Relaxed structures from a DFT study of Zn on W's site in free-standing monolayer 2H-WS2

They can include metastable forms and reference structures, such as a clean host or a free molecule. Learned potentials proposed many of the starting structures, and made any amorphous part.

A slab (S72W35Zn, charge -2, net moment 2 μB), relaxed in rev-vdW-DF2:
108
Lattice="19.0394 0 0 -9.5197 16.4886 0 0 0 19" pbc="T T F"
S 3.183 1.837 7.93
S 6.355 1.832 7.934
S 9.522 1.832 7.934
S 12.696 1.831 7.932
S 15.89 1.818 7.949
S -0.004 1.918 7.927
S -1.59 4.633 7.916
S 1.595 4.613 7.924
S 4.764 4.587 7.933
S 7.937 4.582 7.935
S 11.11 4.581 7.936
S 14.283 4.581 7.932
S -3.172 7.342 7.932
S 0.001 7.347 7.93
S 3.172 7.337 7.929
S 6.348 7.331 7.933
S 9.522 7.331 7.935
S 12.696 7.33 7.934
S -4.747 10.071 7.932
S -1.583 10.079 7.931
S 1.579 10.076 7.93
S 4.745 10.066 7.929
S 7.934 10.08 7.931
S 11.109 10.08 7.932
S -6.301 12.795 7.917
S -3.156 12.816 7.931
S -0.004 12.819 7.931
S 3.146 12.809 7.927
S 6.296 12.788 7.914
S 9.519 12.854 7.949
S -7.857 15.524 7.924
S 4.704 15.547 7.914
S 7.819 15.506 7.907
S -4.726 15.563 7.925
S -1.58 15.567 7.931
S 1.57 15.566 7.93
W 3.231 0.009 9.501
W 7.939 2.749 9.509
W 11.11 2.746 9.508
W 14.287 2.746 9.503
W -1.57 2.829 9.5
W 1.623 2.794 9.501
W 4.766 2.752 9.506
W -3.173 5.517 9.506
W 0 5.524 9.505
W 3.174 5.516 9.506
W 6.35 5.501 9.508
W 9.523 5.498 9.509
W 12.698 5.498 9.508
W -4.756 8.247 9.509
W 4.756 8.243 9.507
W 7.933 8.249 9.507
W 11.11 8.248 9.508
W -1.584 8.255 9.509
W 1.587 8.253 9.508
W -6.328 10.983 9.507
W -3.162 10.989 9.51
W -0.002 10.991 9.51
W 3.16 10.984 9.507
W 6.325 10.978 9.504
W 9.522 11.001 9.503
W -7.854 13.714 9.499
W -4.736 13.726 9.507
W -1.579 13.737 9.51
W 1.573 13.733 9.508
W 4.725 13.72 9.503
W 7.853 13.691 9.498
W 6.264 16.445 9.498
W -3.156 16.479 9.508
W -0.003 16.485 9.509
W 3.15 16.478 9.505
Zn 9.49 16.47 9.482
S 3.179 1.836 11.074
S 6.352 1.832 11.081
S 9.523 1.832 11.083
S 12.7 1.83 11.078
S 15.893 1.814 11.051
S -0.004 1.91 11.067
S -1.589 4.626 11.091
S 1.594 4.608 11.084
S 4.762 4.586 11.08
S 7.936 4.582 11.082
S 11.111 4.58 11.081
S 14.285 4.577 11.08
S -3.172 7.339 11.085
S 0.002 7.343 11.086
S 3.173 7.335 11.086
S 6.348 7.332 11.082
S 9.521 7.333 11.081
S 12.695 7.33 11.083
S -4.75 10.072 11.086
S -1.583 10.078 11.09
S 1.581 10.076 11.088
S 4.748 10.068 11.084
S 7.934 10.083 11.078
S 11.106 10.083 11.08
S -6.308 12.799 11.093
S -3.159 12.818 11.087
S -0.002 12.82 11.088
S 3.151 12.811 11.085
S 6.301 12.793 11.089
S 9.518 12.858 11.05
S -7.87 15.53 11.065
S 4.71 15.549 11.089
S 7.827 15.511 11.079
S -4.733 15.565 11.086
S -1.581 15.569 11.088
S 1.574 15.567 11.085
